Relaxed structures from a DFT study of the Σ19 (532)[-111] symmetric tilt grain boundary in bcc W

They can include metastable forms and reference structures, such as a clean host or a free molecule. Learned potentials proposed many of the starting structures, and made any amorphous part.

One form of the boundary (W52), relaxed in r2SCAN:
{"group": "P2_1", "cell": {"a": 2.744, "b": 27.227, "c": 11.316, "beta": 94.64}, "sites": [["W", "2a", 0.0184, 0.534, 0.4845], ["W", "2a", 0.0299, 0.1862, 0.6694], ["W", "2a", 0.0658, 0.3826, 0.6435], ["W", "2a", 0.0786, 0.8956, 0.7456], ["W", "2a", 0.0959, 0.6702, 0.7183], ["W", "2a", 0.109, 0.0543, 0.9082], ["W", "2a", 0.15, 0.5182, 0.8776], ["W", "2a", 0.1562, 0.7902, 0.9562], ["W", "2a", 0.1719, 0.2019, 0.0716], ["W", "2a", 0.1949, 0.9264, 0.1487], ["W", "2a", 0.2188, 0.3752, 0.0413], ["W", "2a", 0.2392, 0.6465, 0.1181], ["W", "2a", 0.2453, 0.074, 0.307], ["W", "2a", 0.2824, 0.4947, 0.2777], ["W", "2a", 0.2835, 0.7844, 0.3594], ["W", "2a", 0.2933, 0.2275, 0.4626], ["W", "2a", 0.3035, 0.3361, 0.4396], ["W", "2a", 0.3351, 0.9363, 0.5415], ["W", "2a", 0.3632, 0.6304, 0.5113], ["W", "2a", 0.3724, 0.0909, 0.6973], ["W", "2a", 0.4078, 0.4785, 0.6656], ["W", "2a", 0.4122, 0.2375, 0.8549], ["W", "2a", 0.444, 0.7704, 0.7369], ["W", "2a", 0.4488, 0.9629, 0.9332], ["W", "2a", 0.4761, 0.3346, 0.837], ["W", "2a", 0.4938, 0.6108, 0.9042]]}

One form of the boundary (W50), relaxed in r2SCAN:
{"group": "P2_1", "cell": {"a": 2.744, "b": 26.164, "c": 11.316, "beta": 94.64}, "sites": [["W", "2a", 0.0217, 0.5928, 0.2898], ["W", "2a", 0.0444, 0.2479, 0.871], ["W", "2a", 0.0566, 0.9492, 0.9366], ["W", "2a", 0.0842, 0.4356, 0.4458], ["W", "2a", 0.1056, 0.1167, 0.1036], ["W", "2a", 0.1108, 0.7327, 0.5297], ["W", "2a", 0.1536, 0.5781, 0.6851], ["W", "2a", 0.1537, 0.2764, 0.262], ["W", "2a", 0.1931, 0.9823, 0.3422], ["W", "2a", 0.2131, 0.4291, 0.8482], ["W", "2a", 0.2333, 0.7157, 0.9195], ["W", "2a", 0.2353, 0.8812, 0.7576], ["W", "2a", 0.236, 0.8405, 0.1543], ["W", "2a", 0.2373, 0.1344, 0.4992], ["W", "2a", 0.2655, 0.2867, 0.6555], ["W", "2a", 0.2874, 0.5529, 0.0821], ["W", "2a", 0.3267, 0.9927, 0.7348], ["W", "2a", 0.3719, 0.1521, 0.8944], ["W", "2a", 0.3732, 0.6906, 0.3171], ["W", "2a", 0.4148, 0.3187, 0.0588], ["W", "2a", 0.4174, 0.5359, 0.4726], ["W", "2a", 0.4363, 0.8324, 0.5554], ["W", "2a", 0.4454, 0.0205, 0.1276], ["W", "2a", 0.4554, 0.3864, 0.6426], ["W", "2a", 0.4995, 0.6762, 0.7121]]}

The cleaved cell (W52), relaxed in r2SCAN:
52
Lattice="2.7444 0 0 -0.9148 11.2785 0 0 0 40.2274" pbc="T T F"
W -0.48 10.763 7.08
W 0.445 3.946 7.575
W 0.466 8.412 8.009
W 1.415 1.604 8.411
W 1.472 6.055 8.905
W 1.441 10.501 9.455
W 2.384 3.685 9.973
W -0.375 8.115 10.478
W 0.538 1.318 10.985
W 0.54 5.746 11.518
W 0.518 10.204 12.022
W 1.434 3.39 12.579
W 1.431 7.811 13.062
W 2.348 1.029 13.542
W -0.404 5.453 14.133
W -0.398 9.903 14.538
W 0.514 3.124 15.183
W 0.505 7.508 15.633
W 1.445 0.752 16.038
W 1.4 5.169 16.778
W 1.419 9.605 17.04
W 2.283 2.874 17.887
W -0.419 7.262 18.243
W 0.558 0.469 18.433
W 0.421 4.961 19.511
W 0.516 9.449 19.544
W 2.294 0.501 20.753
W 1.39 7.244 20.91
W 1.299 2.969 21.288
W 0.399 9.652 22.188
W 0.406 5.223 22.448
W 0.426 0.811 23.163
W -0.501 7.558 23.579
W 2.247 3.176 24.019
W 1.314 9.962 24.674
W 1.327 5.511 25.086
W 1.325 1.08 25.658
W 0.407 7.875 26.153
W 0.41 3.444 26.629
W -0.502 10.259 27.198
W 2.24 5.803 27.663
W 2.241 1.363 28.192
W 1.35 8.175 28.739
W 1.346 3.739 29.227
W 0.434 10.552 29.765
W 0.447 6.109 30.264
W 0.42 1.654 30.768
W -0.467 8.485 31.345
W 2.221 4.029 31.81
W 1.275 10.85 32.228
W 1.253 6.364 32.66
W 1.24 1.921 33.148

The cleaved cell (W52), relaxed in r2SCAN:
52
Lattice="2.7444 0 0 -0.9148 11.2785 0 0 0 40.2274" pbc="T T F"
W 2.264 1.856 6.846
W -0.471 10.808 7.75
W 0.443 3.948 8.257
W 0.5 8.447 8.725
W 1.398 1.596 9.22
W 1.479 6.073 9.614
W 1.412 10.492 10.217
W 2.358 3.696 10.734
W -0.384 8.109 11.226
W 0.498 1.317 11.782
W 0.521 5.752 12.262
W 0.502 10.197 12.77
W 1.414 3.398 13.333
W 1.418 7.81 13.807
W 2.336 1.027 14.303
W -0.42 5.456 14.883
W -0.414 9.899 15.296
W 0.498 3.124 15.941
W 0.487 7.504 16.385
W 1.425 0.752 16.799
W 1.382 5.168 17.534
W 1.403 9.601 17.799
W 2.266 2.869 18.644
W -0.437 7.26 18.997
W 0.54 0.464 19.189
W 0.403 4.961 20.268
W 0.5 9.448 20.301
W 2.266 0.502 21.51
W 1.369 7.245 21.666
W 1.275 2.969 22.045
W 0.377 9.655 22.948
W 0.384 5.225 23.205
W 0.406 0.813 23.923
W -0.52 7.56 24.334
W 2.224 3.176 24.776
W 1.292 9.967 25.433
W 1.303 5.508 25.84
W 1.302 1.084 26.418
W 0.383 7.877 26.902
W 0.393 3.439 27.386
W -0.525 10.266 27.952
W 2.215 5.801 28.409
W 2.243 1.366 28.985
W 1.323 8.184 29.483
W 1.325 3.729 29.986
W 0.421 10.568 30.527
W 0.397 6.103 31
W 0.426 1.66 31.585
W -0.55 8.482 32.062
W 2.161 4.021 32.457
W 1.235 10.822 32.916
W 1.213 6.364 33.382
